Relaxed structures from a DFT study of Ti(CH3)Cp2 adsorbed on Si-terminated C54-TiSi2(111)

They can include metastable forms and reference structures, such as a clean host or a free molecule. Learned potentials proposed many of the starting structures, and made any amorphous part.

A slab (C11H13Si64Ti33, net moment 0.7 μB), relaxed in rev-vdW-DF2 with the first 40 atoms held:
121
Lattice="13.9682 0 0 -5.9337 13.0041 0 0 0 25" pbc="T T F"
Si 10.981 0.555 6
Si 1.509 2.181 6
Si 6.006 3.806 6
Si 10.502 5.432 6
Si 1.03 7.057 6
Si 5.526 8.683 6
Si -3.946 10.308 6
Si 0.551 11.934 6
Si 8.08 1.548 6.934
Si -1.392 3.174 6.934
Si 3.104 4.799 6.934
Si 7.601 6.425 6.934
Si -1.871 8.05 6.934
Si 2.625 9.676 6.934
Si 7.122 11.301 6.934
Si -2.35 12.927 6.934
Ti 13.449 0.798 7.256
Ti 3.977 2.423 7.256
Ti 8.473 4.049 7.256
Ti -0.999 5.674 7.256
Ti 3.498 7.3 7.256
Ti 7.994 8.925 7.256
Ti -1.478 10.551 7.256
Ti 3.019 12.176 7.256
Ti 6.051 0.165 8.19
Ti 10.548 1.791 8.19
Ti 1.076 3.416 8.19
Ti 5.572 5.042 8.19
Ti 10.068 6.667 8.19
Ti 0.597 8.293 8.19
Ti 5.093 9.918 8.19
Ti -4.379 11.544 8.19
Si 1.948 1.04 8.512
Si 6.445 2.666 8.512
Si 10.941 4.291 8.512
Si 1.469 5.917 8.512
Si 5.965 7.542 8.512
Si -3.506 9.168 8.512
Si 0.99 10.793 8.512
Si 5.486 12.419 8.512
Si 8.496 0.454 9.448
Si -1.926 11.824 9.448
Si 13.005 2.074 9.461
Si 3.53 3.694 9.458
Si 8.031 5.333 9.454
Si -1.446 6.953 9.455
Si 3.055 8.584 9.452
Si 7.551 10.206 9.457
Si 4.341 1.28 9.728
Si 8.831 2.925 9.716
Si -0.638 4.542 9.736
Si 3.854 6.163 9.735
Si 8.355 7.795 9.738
Si -1.12 9.425 9.721
Si 3.361 11.065 9.739
Si 7.881 12.67 9.738
Si 10.905 0.66 10.543
Si 1.446 2.277 10.547
Si 5.929 3.927 10.526
Si 10.439 5.537 10.547
Si 5.476 8.792 10.544
Si 0.977 7.158 10.554
Si -4.017 10.419 10.551
Si 0.49 12.062 10.637
Ti 6.807 1.557 11.049
Ti 11.315 3.145 11.136
Ti 1.841 4.763 11.13
Ti 6.336 6.4 11.135
Ti -3.135 8.026 11.13
Ti 1.354 9.653 11.123
Ti 5.858 11.281 11.133
Ti -3.584 12.902 11.14
Ti 13.363 0.918 11.907
Ti 3.931 2.502 11.903
Ti 8.397 4.187 11.888
Ti -1.08 5.785 11.906
Ti 3.416 7.417 11.898
Ti 7.909 9.058 11.903
Ti -1.543 10.661 11.896
Ti 2.854 12.281 11.98
Si 9.181 1.831 12.214
Si -0.743 8.306 12.199
Si 3.756 9.942 12.162
Si 4.913 0.124 12.291
Si -0.26 3.45 12.275
Si 4.197 5.066 12.261
Si 8.715 6.718 12.265
Si 8.255 11.591 12.265
Si 11.048 0.451 12.898
Si 1.619 2.044 12.904
Si 6.107 3.746 12.88
Si 10.591 5.316 12.908
Si 1.126 6.926 12.924
Si 5.618 8.537 12.906
Si -3.834 10.19 12.913
Si 0.658 11.481 13.274
H 6.842 1.468 14.122
H 4.674 11.13 14.578
H 2.754 9.243 14.824
H 0.223 9.56 14.899
C 0.041 10.641 14.975
H -1.043 10.824 15.001
C 7.008 1.18 15.154
C 4.044 10.968 15.447
H 9.12 1.819 15.506
C 3.036 9.973 15.581
H 5.051 0.269 15.709
Ti 1.937 12.041 15.713
C 8.211 1.357 15.884
C 6.063 0.549 15.996
H 0.354 10.916 16.036
C 4.092 11.702 16.654
C 2.497 10.069 16.896
H 4.749 12.546 16.855
C 7.993 0.85 17.194
C 6.674 0.323 17.26
H 1.723 9.434 17.318
C 3.143 11.139 17.554
H 8.714 0.86 18.006
H 0.274 12.872 18.13
H 2.94 11.474 18.567

A slab (C11H13Si64Ti33, net moment 0.7 μB), relaxed in rev-vdW-DF2 with the first 40 atoms held:
121
Lattice="13.9682 0 0 -5.9337 13.0041 0 0 0 25" pbc="T T F"
Si 10.981 0.555 6
Si 1.509 2.181 6
Si 6.006 3.806 6
Si 10.502 5.432 6
Si 1.03 7.057 6
Si 5.526 8.683 6
Si -3.946 10.308 6
Si 0.551 11.934 6
Si 8.08 1.548 6.934
Si -1.392 3.174 6.934
Si 3.104 4.799 6.934
Si 7.601 6.425 6.934
Si -1.871 8.05 6.934
Si 2.625 9.676 6.934
Si 7.122 11.301 6.934
Si -2.35 12.927 6.934
Ti 13.449 0.798 7.256
Ti 3.977 2.423 7.256
Ti 8.473 4.049 7.256
Ti -0.999 5.674 7.256
Ti 3.498 7.3 7.256
Ti 7.994 8.925 7.256
Ti -1.478 10.551 7.256
Ti 3.019 12.176 7.256
Ti 6.051 0.165 8.19
Ti 10.548 1.791 8.19
Ti 1.076 3.416 8.19
Ti 5.572 5.042 8.19
Ti 10.068 6.667 8.19
Ti 0.597 8.293 8.19
Ti 5.093 9.918 8.19
Ti -4.379 11.544 8.19
Si 1.948 1.04 8.512
Si 6.445 2.666 8.512
Si 10.941 4.291 8.512
Si 1.469 5.917 8.512
Si 5.965 7.542 8.512
Si -3.506 9.168 8.512
Si 0.99 10.793 8.512
Si 5.486 12.419 8.512
Si 8.496 0.454 9.449
Si -1.927 11.825 9.448
Si 13.005 2.074 9.461
Si 3.529 3.694 9.458
Si 8.031 5.333 9.454
Si -1.446 6.953 9.455
Si 3.055 8.584 9.452
Si 7.55 10.206 9.457
Si 4.341 1.28 9.727
Si 8.83 2.925 9.716
Si -0.638 4.542 9.736
Si 3.854 6.163 9.735
Si 8.355 7.795 9.738
Si -1.121 9.425 9.719
Si 3.362 11.065 9.739
Si 7.881 12.67 9.739
Si 10.905 0.659 10.545
Si 1.445 2.276 10.547
Si 5.929 3.927 10.527
Si 10.439 5.536 10.547
Si 5.475 8.791 10.545
Si 0.978 7.157 10.553
Si -4.018 10.419 10.55
Si 0.489 12.061 10.636
Ti 6.807 1.556 11.05
Ti 11.315 3.145 11.136
Ti 1.841 4.763 11.131
Ti 6.336 6.4 11.135
Ti -3.136 8.026 11.13
Ti 1.353 9.652 11.124
Ti 5.857 11.28 11.134
Ti -3.585 12.901 11.14
Ti 13.361 0.918 11.908
Ti 3.93 2.502 11.903
Ti 8.397 4.186 11.888
Ti -1.081 5.784 11.906
Ti 3.417 7.416 11.898
Ti 7.909 9.057 11.903
Ti -1.546 10.661 11.893
Ti 2.851 12.278 11.982
Si 9.183 1.829 12.215
Si -0.744 8.306 12.195
Si 3.757 9.941 12.162
Si 4.913 0.126 12.289
Si -0.261 3.449 12.275
Si 4.199 5.066 12.261
Si 8.714 6.717 12.265
Si 8.254 11.59 12.265
Si 11.047 0.443 12.901
Si 1.619 2.043 12.904
Si 6.106 3.741 12.881
Si 10.591 5.315 12.908
Si 1.125 6.926 12.923
Si 5.617 8.537 12.907
Si -3.836 10.188 12.912
Si 0.641 11.478 13.273
H 6.978 1.499 14.139
H 4.62 11.126 14.629
H 2.694 9.229 14.762
H 0.132 9.556 14.888
C -0.028 10.641 14.961
H -1.109 10.847 14.965
C 7.06 1.18 15.172
C 3.972 10.93 15.479
H 5.038 0.329 15.567
C 2.961 9.931 15.551
H 9.164 1.726 15.683
Ti 1.868 11.998 15.731
C 6.037 0.562 15.93
C 8.213 1.293 15.986
H 0.265 10.908 16.031
C 3.993 11.616 16.714
C 2.392 9.978 16.855
H 4.645 12.449 16.965
C 6.551 0.285 17.228
H 1.604 9.329 17.232
C 7.889 0.762 17.265
C 3.019 11.022 17.568
H 8.553 0.725 18.124
H 0.075 12.832 18.052
H 2.792 11.319 18.588

A slab (C11H13Si64Ti33, net moment 0.9 μB), relaxed in rev-vdW-DF2 with the first 40 atoms held:
121
Lattice="13.9682 0 0 -5.9337 13.0041 0 0 0 25" pbc="T T F"
Si 10.981 0.555 6
Si 1.509 2.181 6
Si 6.006 3.806 6
Si 10.502 5.432 6
Si 1.03 7.057 6
Si 5.526 8.683 6
Si -3.946 10.308 6
Si 0.551 11.934 6
Si 8.08 1.548 6.934
Si -1.392 3.174 6.934
Si 3.104 4.799 6.934
Si 7.601 6.425 6.934
Si -1.871 8.05 6.934
Si 2.625 9.676 6.934
Si 7.122 11.301 6.934
Si -2.35 12.927 6.934
Ti 13.449 0.798 7.256
Ti 3.977 2.423 7.256
Ti 8.473 4.049 7.256
Ti -0.999 5.674 7.256
Ti 3.498 7.3 7.256
Ti 7.994 8.925 7.256
Ti -1.478 10.551 7.256
Ti 3.019 12.176 7.256
Ti 6.051 0.165 8.19
Ti 10.548 1.791 8.19
Ti 1.076 3.416 8.19
Ti 5.572 5.042 8.19
Ti 10.068 6.667 8.19
Ti 0.597 8.293 8.19
Ti 5.093 9.918 8.19
Ti -4.379 11.544 8.19
Si 1.948 1.04 8.512
Si 6.445 2.666 8.512
Si 10.941 4.291 8.512
Si 1.469 5.917 8.512
Si 5.965 7.542 8.512
Si -3.506 9.168 8.512
Si 0.99 10.793 8.512
Si 5.486 12.419 8.512
Si 8.505 0.475 9.445
Si 3.536 3.708 9.449
Si -1.922 11.838 9.449
Si 13 2.077 9.455
Si 8.019 5.332 9.456
Si -1.444 6.954 9.455
Si 3.051 8.589 9.47
Si 7.542 10.206 9.454
Si 4.338 1.297 9.737
Si 8.835 2.929 9.74
Si -0.64 4.55 9.741
Si 3.859 6.169 9.742
Si 8.357 7.794 9.728
Si -1.138 9.424 9.695
Si 7.869 12.672 9.727
Si 3.365 11.074 9.76
Si 10.902 0.651 10.53
Si 1.452 2.291 10.54
Si 5.94 3.911 10.547
Si 5.473 8.774 10.496
Si -4.027 10.413 10.54
Si 0.505 12.046 10.516
Si 10.43 5.535 10.558
Si 0.993 7.157 10.618
Ti 6.815 1.52 11.145
Ti 11.314 3.146 11.139
Ti 1.845 4.772 11.116
Ti 6.335 6.406 11.134
Ti -3.143 8.03 11.104
Ti 1.363 9.66 11.123
Ti -3.622 12.897 11.113
Ti 5.855 11.262 11.157
Ti 13.393 0.919 11.89
Ti 3.888 2.572 11.89
Ti 8.38 4.193 11.904
Ti -1.064 5.792 11.928
Ti 3.407 7.445 11.899
Ti 7.929 9.057 11.883
Ti -1.561 10.677 11.876
Ti 2.932 12.329 11.96
Si -0.708 8.32 12.098
Si -0.255 3.451 12.243
Si 4.641 0.237 12.274
Si 9.18 1.865 12.279
Si 4.197 5.106 12.258
Si 8.734 6.718 12.265
Si 8.235 11.587 12.267
Si 3.64 9.977 12.535
Si 5.61 8.606 12.832
Si 11.094 0.533 12.872
Si 1.612 2.006 12.894
Si 6.08 3.723 12.911
Si 10.614 5.319 12.926
Si -3.843 10.198 12.897
Si 0.58 11.888 12.858
Si 1.143 6.88 13.063
H 2.167 4.435 14.226
C 3.457 10.846 14.271
H 3.11 11.904 14.284
H -2.048 8.013 14.629
H 0.202 9.492 14.675
H 4.433 10.834 14.778
H 2.71 10.281 14.851
C 1.845 4.729 15.222
H -0.086 3.612 15.468
C -1.344 8.077 15.455
C -0.149 8.847 15.478
Ti 0.505 6.589 15.617
C 0.672 4.271 15.888
H 3.505 6.073 15.889
C 2.568 5.568 16.115
C -1.445 7.378 16.683
C 0.488 8.634 16.732
H -2.244 6.697 16.966
H 1.42 9.087 17.063
C 0.662 4.846 17.181
C 1.837 5.644 17.321
C -0.324 7.74 17.481
H -0.109 4.711 17.935
H 2.114 6.223 18.199
H -0.12 7.384 18.487

A slab (C11H13Si64Ti33), relaxed in rev-vdW-DF2 with the first 40 atoms held:
121
Lattice="13.9682 0 0 -5.9337 13.0041 0 0 0 25" pbc="T T F"
Si 10.981 0.555 6
Si 1.509 2.181 6
Si 6.006 3.806 6
Si 10.502 5.432 6
Si 1.03 7.057 6
Si 5.526 8.683 6
Si -3.946 10.308 6
Si 0.551 11.934 6
Si 8.08 1.548 6.934
Si -1.392 3.174 6.934
Si 3.104 4.799 6.934
Si 7.601 6.425 6.934
Si -1.871 8.05 6.934
Si 2.625 9.676 6.934
Si 7.122 11.301 6.934
Si -2.35 12.927 6.934
Ti 13.449 0.798 7.256
Ti 3.977 2.423 7.256
Ti 8.473 4.049 7.256
Ti -0.999 5.674 7.256
Ti 3.498 7.3 7.256
Ti 7.994 8.925 7.256
Ti -1.478 10.551 7.256
Ti 3.019 12.176 7.256
Ti 6.051 0.165 8.19
Ti 10.548 1.791 8.19
Ti 1.076 3.416 8.19
Ti 5.572 5.042 8.19
Ti 10.068 6.667 8.19
Ti 0.597 8.293 8.19
Ti 5.093 9.918 8.19
Ti -4.379 11.544 8.19
Si 1.948 1.04 8.512
Si 6.445 2.666 8.512
Si 10.941 4.291 8.512
Si 1.469 5.917 8.512
Si 5.965 7.542 8.512
Si -3.506 9.168 8.512
Si 0.99 10.793 8.512
Si 5.486 12.419 8.512
Si 8.509 0.454 9.455
Si 13 2.078 9.455
Si 3.535 3.703 9.451
Si 8.031 5.329 9.459
Si -1.445 6.955 9.456
Si 3.048 8.584 9.457
Si 7.548 10.205 9.456
Si -1.924 11.83 9.454
Si 4.336 1.29 9.735
Si 8.834 2.919 9.738
Si -0.637 4.546 9.741
Si 3.855 6.168 9.735
Si 8.353 7.796 9.736
Si -1.122 9.417 9.72
Si 3.379 11.048 9.731
Si 7.872 12.672 9.732
Si 10.917 0.666 10.546
Si 1.446 2.289 10.546
Si 5.942 3.912 10.546
Si 10.435 5.541 10.534
Si 5.454 8.79 10.549
Si -4.015 10.411 10.546
Si 0.484 12.042 10.537
Si 0.979 7.164 10.619
Ti 6.814 1.522 11.136
Ti 11.316 3.154 11.14
Ti 1.846 4.775 11.123
Ti 6.334 6.402 11.127
Ti -3.133 8.027 11.129
Ti 1.36 9.657 11.123
Ti 5.862 11.281 11.13
Ti -3.614 12.897 11.125
Ti 13.364 0.92 11.9
Ti 3.888 2.555 11.897
Ti 8.385 4.18 11.904
Ti -1.061 5.796 11.92
Ti 3.405 7.433 11.899
Ti 7.907 9.056 11.903
Ti -1.551 10.668 11.895
Ti 2.941 12.315 11.896
Si 4.216 5.092 12.243
Si -0.694 8.309 12.187
Si 4.684 0.213 12.264
Si 9.191 1.842 12.265
Si -0.256 3.45 12.256
Si 8.71 6.722 12.269
Si 3.744 9.972 12.254
Si 8.242 11.587 12.268
Si 11.069 0.448 12.908
Si 1.602 2.009 12.902
Si 6.087 3.694 12.907
Si 10.585 5.322 12.887
Si 5.616 8.567 12.913
Si -3.846 10.191 12.906
Si 0.64 11.863 12.895
Si 1.155 6.859 13.082
H 2.099 4.439 14.28
H 1.794 9.52 14.391
H -0.83 9.264 14.956
H -1.222 5.327 15.194
C 2.074 4.851 15.286
H 3.913 6.13 15.34
C 1.372 9.199 15.34
H -1.774 7.011 15.419
C -0.008 9.081 15.646
C -1.105 6.231 15.812
Ti 0.975 6.886 15.809
C 3.051 5.714 15.859
H 0.24 3.92 16.154
C 1.109 4.559 16.279
C 2.107 8.83 16.492
H 3.191 8.812 16.573
H -1.433 5.979 16.837
C -0.13 8.654 16.989
C 2.689 5.943 17.203
C 1.472 5.256 17.46
H -1.06 8.456 17.512
C 1.175 8.496 17.517
H 3.23 6.566 17.91
H 0.921 5.259 18.397
H 1.417 8.186 18.53
